Relaxed structures from a DFT study of a regular O atom near the interface of amorphous Al2O3 on amorphous In3GaZn2O8

They can include metastable forms and reference structures, such as a clean host or a free molecule. Learned potentials proposed many of the starting structures, and made any amorphous part.

A reaction's end (Al52Ga10HIn30O158Zn20, charge +1), relaxed in r2SCAN:
271
Lattice="11 0 0 0 11 0 0 0 26.1985" pbc="T T T"
O 0.667 10.229 0.065
In 8.265 3.555 0.28
Ga 5.201 4.955 0.38
O 7.367 9.299 0.376
In 2.352 3.524 0.533
O 5.464 6.861 0.547
Zn 6.858 0.135 0.838
Zn 3.541 0.358 0.766
O 5.906 3.194 1.028
O 9.249 5.23 0.987
In 3.392 7.418 1.093
O 1.251 7.785 1.163
In 9.218 9.014 1.248
O 3.606 5.12 1.351
In 0.163 5.986 1.499
Zn 10.903 2.403 1.611
O 9.031 2.312 1.721
O 3.265 9.692 1.707
Zn 1.3 9.777 1.923
O 3.279 2.033 1.955
O 0.934 3.938 2.284
O 5.808 0.123 2.461
O 9.403 7.446 2.549
O 0.806 0.813 2.562
O 8.82 10.547 2.586
In 5.352 2.152 2.744
Zn 8.508 5.678 2.727
O 6.608 5.73 3.081
O 3.866 7.266 3.114
Zn 4.03 5.213 3.304
Ga 2.293 1.535 3.489
H 6.332 4.871 3.478
Ga 10.307 0.08 3.551
Zn 8.848 2.741 3.572
O 0.239 9.444 3.646
In 4.254 9.459 3.56
O 0.581 6.5 3.659
O 7.147 1.96 3.968
O 5.023 3.733 4.018
O 9.437 4.505 4.096
Ga 10.222 7.729 4.217
O 6.127 8.956 4.24
In 7.229 10.74 4.217
O 3.469 0.343 4.31
In 0.646 4.4 4.337
Zn 2.321 7.112 4.351
O 10.029 1.512 4.613
O 2.687 5.255 4.799
In 6.506 7.001 4.827
O 1.778 2.591 4.907
O 8.601 7.179 5.175
O 2.976 8.703 5.245
Zn 1.232 9.524 5.375
O 8.835 10.182 5.605
In 6.318 2.926 5.653
O 6.898 5.038 5.834
O 6.293 0.531 6.016
O 10.914 8.132 5.958
Zn 4.275 0.577 6.061
In 9.012 4.988 6.162
O 0.206 4.865 6.348
In 3.026 4.043 6.365
O 5.129 6.942 6.388
In 9.191 1.056 6.508
Zn 1.202 1.602 6.537
O 4.461 2.505 6.529
O 8.147 2.947 6.765
O 1.186 10.677 6.875
In 8.945 8.45 6.959
Zn 0.426 6.593 7.132
In 3.888 8.32 7.19
Zn 5.854 5.486 7.426
O 10.636 2.038 7.514
O 4.275 10.367 7.638
O 9.439 6.424 7.739
O 2.125 2.824 7.792
O 1.826 7.784 7.914
O 7.176 8.75 8.041
In 6.429 10.768 8.009
O 4.145 4.749 8.159
Ga 0.955 9.49 8.233
O 8.37 0.548 8.399
In 4.017 2.554 8.705
O 10.197 9.155 8.799
O 5.948 1.733 8.874
In 7.788 2.777 8.871
O 6.834 4.812 8.995
In 0.379 3.024 9.144
Zn 8.641 5.605 9.313
O 4.381 8.106 9.312
O 9.448 3.851 9.726
Zn 2.313 7.531 9.865
O 1.811 9.678 9.865
In 3.948 10.161 9.91
O 3.237 1.121 10.033
In 6.57 8.226 10.002
In 4.849 5.185 10.147
In 9.25 0.077 10.205
O 6.078 10.29 10.209
O 10.836 1.351 10.401
O 1.851 3.739 10.409
O 8.514 7.225 10.437
Ga 10.179 8.052 10.358
O 0.557 6.915 10.636
Zn 1.469 0.438 10.696
O 4.655 3.225 10.735
Zn 5.964 1.602 10.914
O 7.946 1.675 10.88
O 3.226 6.318 11.094
O 6.03 6.516 11.201
O 9.868 9.523 11.525
Ga 3.013 2.717 11.57
In 9.232 2.954 11.864
In 1.453 5.304 11.855
O 3.724 9.566 12.033
Zn 7.89 6.379 12.157
O 2.089 1.276 12.347
In 4.493 7.516 12.319
O 10.843 4.027 12.418
O 7.937 4.522 12.58
O 6.264 8.63 12.634
O 5.28 1.263 12.691
O 2.908 4.057 12.849
Zn 5.502 10.386 12.813
O 9.992 1.407 13.296
Ga 9.92 8.973 13.304
O 8.699 7.572 13.501
Ga 0.809 1.447 13.61
O 0.621 8.386 13.731
In 2.439 9.503 13.659
O 0.938 5.662 14.042
O 3.392 7.565 14.016
Al 10.951 4.24 14.143
Ga 5.873 2.087 14.195
O 5.675 3.93 14.245
Al 7.529 4.23 14.274
Zn 3.839 4.511 14.358
O 7.686 2.427 14.471
In 7.129 8.527 14.563
O 1.268 10.96 14.598
O 0.903 2.89 14.741
O 6.34 10.467 14.671
O 9.395 9.935 14.817
O 9.426 4.526 14.982
Al 0.75 7.101 14.95
In 9.124 1.09 15.214
O 7.269 5.723 15.341
O 3.037 9.413 15.739
O 5.229 1.593 15.918
O 4.032 5.784 15.896
Al 8.964 5.98 15.931
O 10.202 7.267 15.855
Al 3.627 7.663 15.854
O 5.606 7.704 15.923
O 1.908 6.909 16.24
Al 6.131 0.087 16.281
O 2.981 3.537 16.286
Al 9.75 8.971 16.304
Al 1.78 10.541 16.284
Al 5.757 5.87 16.371
Al 1.198 2.654 16.494
O 8.065 8.483 16.614
O 10.364 2.075 16.703
Al 2.362 5.207 16.682
O 7.812 0.408 16.801
O 2.02 1.158 16.901
Al 4.519 2.886 16.943
O 0.249 9.744 16.969
O 0.62 4.319 17.071
O 5.718 4.198 17.217
Al 9.764 3.585 17.435
O 5.476 9.879 17.389
O 8.877 5.167 17.506
Al 6.517 8.305 17.466
O 8.024 2.892 17.846
O 3.844 7.786 17.848
O 6.611 6.436 17.946
Al 7.258 4.474 18.087
Al 4.064 9.441 18.334
O 2.558 10.283 18.25
Al 7.909 1.235 18.356
O 4.18 2.035 18.437
O 2.529 5.325 18.439
Al 2.513 1.156 18.721
Al 0.801 9.651 18.706
O 1.404 2.591 18.85
Al 2.675 6.996 18.901
Al 1.089 4.396 19.078
O 6.457 0.618 19.188
O 10.162 3.516 19.241
O 1.292 8.019 19.156
O 6.815 8.591 19.226
O 10.134 9.125 19.338
O 9.302 0.92 19.415
O 0.014 5.769 19.49
O 0.752 0.229 19.622
Al 10.871 1.88 19.589
Al 7.205 6.865 19.653
O 7.485 4.765 19.847
Al 5.04 1.558 19.931
Al 10.646 7.464 19.931
Al 9.413 5.071 20.016
O 8.9 6.84 20.061
O 4.517 9.408 20.134
Al 6.374 10.027 20.281
Al 9.482 10.398 20.321
O 3.339 0.914 20.417
O 3.41 6.839 20.494
O 5.912 6.443 20.814
O 5.881 2.867 20.898
O 1.829 4.343 20.879
O 7.957 10.218 21.1
Al 6.107 4.684 21.201
Al 4.795 7.808 21.236
O 0.425 1.946 21.332
O 5.547 0.384 21.415
Al 0.944 0.23 21.535
Al 3.769 10.507 21.495
Al 2.94 5.537 21.566
O 0.146 7.442 21.644
O 2.063 9.848 21.573
O 9.757 4.709 21.742
O 10.396 10.454 21.819
O 6.136 8.778 21.958
Al 1.394 3.146 22.098
O 4.383 4.639 22.11
Al 6.395 1.749 22.224
Al 1.701 8.175 22.391
Al 0.157 5.795 22.569
O 3.634 8.263 22.58
Al 7.547 9.477 22.639
O 8.093 2.113 22.704
O 7.166 4.782 22.694
O 1.946 6.335 22.779
Al 8.7 3.842 22.866
O 2.835 2.532 22.986
O 0.679 4.106 23.325
O 3.953 10.903 23.336
O 8.966 8.816 23.449
O 1.103 0.511 23.486
Al 4.183 3.554 23.494
Al 10.413 9.927 23.479
O 5.529 2.38 23.647
O 7.025 10.887 23.688
Al 2.73 1.012 23.89
O 0.746 8.806 23.858
Al 6.596 5.692 24.102
O 10.212 6.023 24.063
O 4.991 6.294 24.107
Al 8.328 1.128 24.221
Al 4.071 7.758 24.193
Al 5.361 10.623 24.377
O 9.246 3.599 24.534
Al 9.274 7.394 24.515
O 9.825 0.274 24.558
O 7.558 7.015 24.816
O 5.311 8.929 24.84
Al 10.907 4.232 24.889
Al 0.551 0.783 25.295
O 4.111 3.62 25.306
O 6.601 4.44 25.344
O 2.765 7.968 25.34
Al 5.727 2.473 25.505
O 2.42 1.17 25.588
O 7.451 1.7 25.64
Al 0.998 8.512 25.642
O 5.159 0.685 25.797
O 0.281 2.499 25.844
Al 6.451 8.002 25.847
O 10.157 8.063 25.87
O 1.034 5.036 25.996

A reaction's end (Al52Ga10HIn30O158Zn20, charge +1), relaxed in HSE06:
271
Lattice="11 0 0 0 11 0 0 0 26.1985" pbc="T T T"
O 0.387 10.117 0.192
In 8.326 3.507 0.289
O 7.528 9.408 0.259
In 2.548 3.718 0.583
O 5.607 7.078 0.651
Zn 6.894 0.158 0.81
Zn 3.576 0.355 0.762
Ga 5.678 5.172 0.918
O 9.278 5.17 1.023
O 5.97 3.169 1.099
In 3.501 7.465 1.088
In 9.383 9.118 1.113
O 1.344 7.747 1.158
O 3.841 5.201 1.372
In 0.139 6.038 1.392
Zn 0.05 2.456 1.568
O 9.18 2.29 1.702
O 3.287 9.69 1.739
O 3.303 2.055 1.926
Zn 1.343 9.736 1.943
O 1.059 3.995 2.263
O 9.431 7.511 2.445
O 5.856 0.093 2.453
O 0.86 0.829 2.557
O 8.855 10.525 2.586
In 5.359 2.092 2.746
O 6.583 5.514 2.736
Zn 8.572 5.728 2.738
O 3.905 7.269 3.14
H 6.296 4.729 3.271
Zn 3.967 5.191 3.373
Ga 10.339 0.118 3.487
Ga 2.329 1.564 3.474
Zn 8.878 2.702 3.534
O 0.569 6.515 3.609
O 0.255 9.468 3.634
In 4.262 9.473 3.577
O 7.166 1.948 3.953
O 5.045 3.716 3.974
O 9.435 4.489 4.066
Ga 10.215 7.763 4.129
O 6.13 8.947 4.225
In 7.265 10.721 4.191
O 3.545 0.398 4.274
In 0.646 4.441 4.293
Zn 2.305 7.134 4.302
O 10.037 1.484 4.622
O 2.668 5.278 4.844
In 6.478 7.006 4.789
O 1.776 2.612 4.885
O 8.566 7.174 5.044
O 2.943 8.733 5.221
Zn 1.184 9.525 5.393
In 6.306 2.918 5.606
O 8.798 10.189 5.635
O 6.877 5.063 5.705
O 10.857 8.121 5.898
O 6.319 0.541 6.004
Zn 4.307 0.586 6.053
In 8.998 4.958 6.109
O 0.19 4.879 6.292
O 5.111 6.947 6.343
In 2.97 4.015 6.377
In 9.16 1.065 6.503
Zn 1.138 1.621 6.512
O 4.461 2.523 6.516
O 8.095 2.975 6.747
In 8.925 8.434 6.893
O 1.118 10.691 6.88
Zn 0.385 6.603 7.081
In 3.859 8.316 7.147
Zn 5.827 5.462 7.35
O 10.576 2.143 7.453
O 4.296 10.344 7.597
O 9.371 6.4 7.655
O 2.109 2.785 7.8
O 1.79 7.794 7.867
O 7.163 8.737 7.952
In 6.44 10.762 7.99
O 4.12 4.734 8.122
Ga 0.924 9.495 8.235
O 8.362 0.57 8.411
In 4.011 2.524 8.687
O 10.176 9.116 8.768
O 5.942 1.724 8.895
In 7.764 2.781 8.856
O 6.8 4.816 8.928
In 0.336 2.995 9.146
O 4.361 8.075 9.235
Zn 8.617 5.594 9.268
O 9.406 3.838 9.727
Zn 2.253 7.54 9.834
O 1.823 9.653 9.84
In 6.538 8.16 9.865
In 3.967 10.119 9.881
O 3.283 1.067 9.992
In 4.781 5.208 10.089
In 9.216 0.105 10.236
O 6.091 10.198 10.155
O 10.872 1.267 10.295
Ga 10.126 8.061 10.342
O 1.781 3.776 10.393
O 8.475 7.209 10.397
O 0.502 6.924 10.626
Zn 1.526 0.435 10.674
O 4.589 3.254 10.705
Zn 5.925 1.649 10.925
O 7.934 1.699 10.895
O 3.181 6.338 11.056
O 5.976 6.532 11.125
O 9.813 9.522 11.516
Ga 2.951 2.813 11.564
In 1.388 5.34 11.847
In 9.159 2.996 11.912
O 3.708 9.549 12.023
Zn 7.824 6.438 12.154
O 2.073 1.353 12.305
In 4.459 7.5 12.296
O 10.816 4 12.418
O 7.9 4.571 12.606
O 5.328 1.228 12.696
O 6.206 8.557 12.72
O 2.889 4.145 12.832
Zn 5.496 10.344 12.834
O 10 1.415 13.297
Ga 9.897 8.983 13.308
O 8.669 7.603 13.502
Ga 0.819 1.457 13.603
O 0.6 8.396 13.738
In 2.441 9.453 13.665
O 0.861 5.687 13.99
O 3.389 7.534 14.011
Al 10.935 4.233 14.143
Ga 5.888 2.055 14.21
O 5.662 3.895 14.261
Al 7.503 4.232 14.292
O 7.698 2.428 14.443
Zn 3.83 4.486 14.376
In 7.101 8.508 14.603
O 1.331 10.97 14.565
O 0.914 2.9 14.738
O 6.344 10.457 14.69
O 9.411 9.951 14.828
Al 0.725 7.096 14.945
O 9.417 4.513 14.996
In 9.125 1.095 15.212
O 7.261 5.709 15.368
O 3.036 9.382 15.729
O 5.243 1.579 15.93
O 4.034 5.771 15.916
Al 8.959 5.963 15.948
O 10.182 7.26 15.855
Al 3.617 7.633 15.858
O 5.604 7.683 15.957
O 1.898 6.872 16.21
Al 6.138 0.07 16.302
O 2.994 3.529 16.283
Al 9.748 8.968 16.302
Al 1.798 10.531 16.268
Al 5.752 5.858 16.406
Al 1.202 2.649 16.496
O 8.06 8.49 16.622
O 10.364 2.078 16.686
Al 2.365 5.193 16.701
O 7.816 0.42 16.795
O 2.024 1.148 16.887
O 0.268 9.724 16.942
Al 4.531 2.877 16.951
O 0.633 4.311 17.068
O 5.726 4.186 17.235
Al 9.769 3.578 17.437
O 5.486 9.856 17.405
O 8.884 5.157 17.523
Al 6.524 8.283 17.494
O 8.032 2.891 17.859
O 3.832 7.764 17.86
O 6.618 6.414 17.972
Al 7.262 4.468 18.114
O 2.572 10.268 18.223
Al 4.069 9.415 18.341
Al 7.909 1.232 18.355
O 4.189 2.029 18.44
O 2.531 5.314 18.451
Al 2.526 1.139 18.707
Al 0.816 9.623 18.677
O 1.412 2.573 18.83
Al 2.692 6.973 18.942
Al 1.097 4.377 19.087
O 6.463 0.613 19.184
O 10.181 3.501 19.229
O 1.31 8.005 19.165
O 6.809 8.557 19.25
O 10.143 9.098 19.294
O 9.318 0.894 19.38
O 0.028 5.75 19.499
O 0.766 0.205 19.581
Al 10.878 1.857 19.56
Al 7.207 6.83 19.689
Al 5.052 1.55 19.94
O 7.488 4.76 19.875
Al 10.657 7.448 19.93
Al 9.422 5.054 20.01
O 8.913 6.822 20.057
O 4.519 9.385 20.139
Al 6.371 10.009 20.293
Al 9.477 10.366 20.276
O 3.349 0.889 20.393
O 3.435 6.799 20.527
O 5.883 2.86 20.929
O 1.856 4.315 20.883
O 5.926 6.418 20.873
O 7.964 10.213 21.079
O 0.432 1.909 21.296
Al 6.112 4.665 21.287
Al 4.812 7.793 21.271
O 5.554 0.384 21.403
Al 0.938 0.194 21.474
Al 3.779 10.496 21.483
Al 2.948 5.509 21.615
O 0.156 7.437 21.638
O 2.071 9.838 21.57
O 9.772 4.67 21.716
O 10.399 10.412 21.759
O 6.152 8.798 21.961
Al 1.399 3.1 22.07
Al 6.434 1.726 22.241
O 4.364 4.59 22.198
Al 1.701 8.156 22.396
Al 0.148 5.769 22.553
O 3.629 8.267 22.581
Al 7.568 9.511 22.641
O 8.122 2.161 22.693
O 7.165 4.789 22.795
O 1.925 6.322 22.786
Al 8.731 3.895 22.909
O 2.785 2.398 22.973
O 0.699 4.069 23.301
O 3.963 10.893 23.311
Al 10.459 9.975 23.444
O 1.003 0.419 23.455
Al 4.139 3.405 23.499
O 8.99 8.863 23.466
O 7.036 10.968 23.635
O 5.573 2.364 23.668
Al 2.642 0.869 23.877
O 0.75 8.797 23.877
O 10.106 5.969 23.956
O 5.017 6.401 24.124
Al 8.352 1.208 24.218
Al 6.569 5.72 24.196
Al 4.117 7.851 24.203
Al 5.381 10.719 24.356
Al 9.296 7.383 24.462
O 9.801 0.277 24.565
O 9.305 3.499 24.555
O 7.58 7.062 24.812
O 5.358 9.026 24.836
Al 0.009 4.027 24.896
Al 0.499 0.675 25.335
O 4.019 3.382 25.279
O 2.811 8.031 25.357
O 6.605 4.558 25.529
O 2.328 0.743 25.562
O 7.447 1.742 25.641
Al 5.684 2.535 25.564
Al 1.009 8.443 25.642
O 5.175 0.714 25.82
O 0.38 2.417 25.805
Al 6.541 8.126 25.81
O 10.236 7.85 25.869
O 1.053 4.984 25.967

A reaction's end (Al52Ga10HIn30O158Zn20, charge +1), relaxed in HSE06:
271
Lattice="11 0 0 0 11 0 0 0 26.1985" pbc="T T T"
O 7.561 9.451 0.228
O 0.328 10.069 0.2
In 8.259 3.5 0.386
In 2.575 3.751 0.618
Zn 3.58 0.342 0.745
O 5.573 7.19 0.669
Zn 6.943 0.2 0.772
Ga 5.75 5.297 1.043
O 5.996 3.163 1.139
O 9.262 5.127 1.067
In 3.483 7.502 1.062
O 1.325 7.731 1.13
In 9.392 9.089 1.077
O 3.866 5.238 1.367
In 0.093 6.046 1.373
Zn 0.053 2.425 1.603
O 9.185 2.242 1.732
O 3.277 9.699 1.748
O 3.331 2.048 1.942
Zn 1.336 9.704 1.943
O 1.101 3.945 2.268
O 5.915 0.041 2.429
O 9.468 7.479 2.401
O 0.876 0.791 2.572
O 8.869 10.473 2.601
In 5.371 2.014 2.727
O 6.563 5.607 2.786
Zn 8.509 5.703 2.759
O 3.855 7.298 3.127
Zn 3.91 5.267 3.335
Ga 10.346 0.079 3.491
Ga 2.341 1.538 3.475
Zn 8.869 2.667 3.564
H 5.87 4.298 3.604
O 0.575 6.481 3.597
O 0.263 9.429 3.637
In 4.282 9.458 3.571
O 5.085 3.773 3.92
O 7.127 1.944 3.965
O 9.463 4.447 4.072
Ga 10.208 7.719 4.109
O 3.636 0.429 4.244
In 7.284 10.667 4.187
In 0.657 4.415 4.286
Zn 2.279 7.141 4.316
O 6.127 8.916 4.258
O 10.025 1.435 4.636
In 6.461 6.892 4.633
O 2.682 5.264 4.836
O 1.792 2.585 4.888
O 8.557 7.116 5.002
O 2.945 8.739 5.222
Zn 1.167 9.486 5.402
In 6.371 2.807 5.713
O 6.891 4.948 5.707
O 8.8 10.142 5.651
O 10.85 8.069 5.882
O 6.349 0.526 6.023
Zn 4.325 0.557 6.058
In 9.013 4.906 6.103
O 0.243 4.839 6.302
O 5.131 6.884 6.255
In 2.943 4.037 6.412
In 9.228 0.988 6.548
Zn 1.177 1.6 6.524
O 4.455 2.522 6.471
O 8.169 2.911 6.788
In 8.905 8.364 6.865
O 1.095 10.665 6.875
Zn 0.395 6.574 7.081
In 3.914 8.266 7.108
Zn 5.852 5.439 7.317
O 10.62 2.106 7.476
O 9.375 6.347 7.638
O 4.325 10.303 7.575
O 2.132 2.764 7.818
O 1.815 7.761 7.847
O 7.168 8.695 7.951
In 6.469 10.724 8
O 4.135 4.723 8.112
Ga 0.934 9.455 8.227
O 8.387 0.529 8.444
In 4.034 2.503 8.678
O 10.192 9.055 8.746
O 5.965 1.709 8.875
In 7.793 2.757 8.883
O 6.806 4.796 8.921
In 0.349 2.973 9.17
O 4.393 8.028 9.198
Zn 8.623 5.569 9.268
O 9.423 3.821 9.75
Zn 2.26 7.506 9.813
O 1.839 9.621 9.827
In 6.555 8.13 9.867
In 3.981 10.069 9.856
O 3.322 1.021 9.961
In 4.794 5.202 10.077
O 6.101 10.17 10.148
In 9.23 0.1 10.28
O 10.901 1.237 10.309
Ga 10.135 8.04 10.335
O 1.784 3.78 10.405
O 8.486 7.182 10.399
O 0.511 6.904 10.625
Zn 1.57 0.419 10.662
O 4.59 3.241 10.692
Zn 5.916 1.625 10.916
O 7.936 1.694 10.909
O 3.192 6.328 11.047
O 5.986 6.513 11.135
O 9.818 9.497 11.516
Ga 2.961 2.834 11.577
In 9.154 2.992 11.946
In 1.386 5.343 11.862
O 3.714 9.532 12.011
Zn 7.831 6.434 12.166
O 2.095 1.362 12.292
In 4.465 7.481 12.303
O 10.816 3.998 12.442
O 7.912 4.573 12.633
O 5.334 1.22 12.693
O 6.208 8.549 12.724
O 2.906 4.165 12.838
Zn 5.49 10.333 12.834
O 10.011 1.399 13.288
Ga 9.903 8.973 13.314
O 8.671 7.598 13.512
Ga 0.834 1.457 13.59
O 0.605 8.393 13.738
In 2.449 9.446 13.66
O 0.86 5.69 14.001
O 3.391 7.53 14.012
Ga 5.897 2.04 14.21
Al 10.941 4.233 14.168
O 5.665 3.881 14.267
Al 7.495 4.227 14.311
O 7.711 2.421 14.431
Zn 3.832 4.471 14.4
In 7.105 8.515 14.608
O 1.347 10.971 14.552
O 0.93 2.894 14.731
O 6.343 10.464 14.69
O 9.411 9.947 14.828
Al 0.727 7.101 14.955
O 9.43 4.5 15.05
In 9.138 1.09 15.213
O 7.264 5.706 15.379
O 3.046 9.386 15.723
O 5.25 1.582 15.934
O 4.036 5.779 15.921
O 10.184 7.267 15.862
Al 3.62 7.637 15.862
Al 8.957 5.976 15.968
O 5.606 7.689 15.957
O 1.902 6.882 16.215
Al 6.142 0.073 16.307
O 3.006 3.537 16.277
Al 9.75 8.975 16.311
Al 1.811 10.54 16.261
Al 5.751 5.867 16.415
Al 1.213 2.654 16.494
O 8.062 8.489 16.626
O 10.375 2.081 16.674
Al 2.365 5.201 16.705
O 7.823 0.423 16.791
O 2.041 1.157 16.878
O 0.276 9.736 16.93
Al 4.537 2.881 16.956
O 0.641 4.325 17.034
O 5.726 4.195 17.236
Al 9.77 3.596 17.393
O 5.486 9.86 17.404
O 8.885 5.18 17.549
Al 6.522 8.289 17.499
O 8.034 2.908 17.829
O 3.83 7.768 17.866
O 6.609 6.426 17.975
Al 7.256 4.477 18.121
O 2.575 10.281 18.216
Al 7.907 1.254 18.345
Al 4.067 9.421 18.341
O 4.193 2.05 18.45
O 2.528 5.32 18.455
Al 2.532 1.155 18.706
Al 0.819 9.641 18.667
O 1.417 2.592 18.811
Al 2.684 6.981 18.95
Al 1.087 4.39 19.085
O 6.457 0.642 19.167
O 10.193 3.517 19.185
O 1.309 8.026 19.166
O 6.795 8.568 19.254
O 10.135 9.117 19.267
O 9.318 0.912 19.362
Al 10.876 1.875 19.541
O 0.026 5.778 19.455
O 0.767 0.224 19.563
Al 7.194 6.839 19.698
O 7.477 4.777 19.877
Al 10.645 7.466 19.909
Al 5.057 1.584 19.962
Al 9.416 5.069 19.95
O 8.906 6.838 20.032
O 4.507 9.403 20.136
Al 6.357 10.036 20.281
Al 9.465 10.382 20.254
O 3.335 0.918 20.397
O 3.412 6.809 20.544
O 1.822 4.34 20.905
O 5.914 6.435 20.885
O 5.878 2.883 20.968
O 7.952 10.242 21.058
O 0.427 1.922 21.279
Al 6.115 4.681 21.323
Al 4.801 7.812 21.277
O 5.55 0.413 21.386
Al 0.932 0.208 21.456
Al 3.775 10.526 21.472
O 9.807 4.662 21.633
Al 2.921 5.53 21.644
O 0.127 7.456 21.623
O 2.065 9.854 21.561
O 10.389 10.426 21.734
O 6.131 8.839 21.967
Al 1.355 3.121 22.084
O 4.339 4.617 22.231
Al 6.477 1.73 22.285
Al 1.675 8.173 22.384
Al 0.085 5.776 22.514
O 3.6 8.272 22.579
Al 7.534 9.599 22.64
O 8.138 2.309 22.688
O 7.152 4.868 22.842
O 1.857 6.326 22.803
O 2.74 2.431 23.009
Al 8.793 4.106 22.976
O 0.613 4.062 23.329
O 3.958 10.93 23.291
O 0.986 0.429 23.438
Al 10.418 10.006 23.422
Al 4.121 3.414 23.513
O 8.945 8.91 23.463
O 7.021 0.098 23.572
O 5.563 2.395 23.692
O 9.803 5.902 23.771
Al 2.622 0.871 23.869
O 0.707 8.816 23.857
Al 8.483 1.468 24.234
Al 6.521 5.765 24.248
O 4.974 6.449 24.163
Al 4.111 7.92 24.203
Al 5.391 10.807 24.331
Al 9.217 7.393 24.406
O 9.798 0.321 24.556
O 9.308 3.377 24.603
O 7.527 7.116 24.84
O 5.353 9.107 24.817
Al 0.04 3.846 24.953
Al 0.496 0.608 25.337
O 3.995 3.381 25.3
O 2.787 8.081 25.339
O 2.317 0.639 25.548
O 7.442 1.776 25.648
Al 5.668 2.568 25.591
O 6.588 4.631 25.611
Al 0.982 8.424 25.611
O 5.171 0.75 25.83
O 0.416 2.325 25.85
O 10.23 7.767 25.801
Al 6.515 8.205 25.812
O 0.997 4.93 25.973
